Relaxed crystal structures

Y2FeAlO6 (P21/c), relaxed in r2SCAN+U:
{"group": "P2_1/n", "cell": {"a": 5.236, "b": 5.483, "c": 7.506, "beta": 90.01}, "sites": [["Y", "4e", 0.9841, 0.0633, 0.2502], ["Fe", "2b", 0.5, 0, 0], ["Al", "2c", 0, 0.5, 0], ["O", "4e", 0.1002, 0.4677, 0.2424], ["O", "4e", 0.7053, 0.3076, 0.0509], ["O", "4e", 0.6899, 0.2935, 0.4466]]}
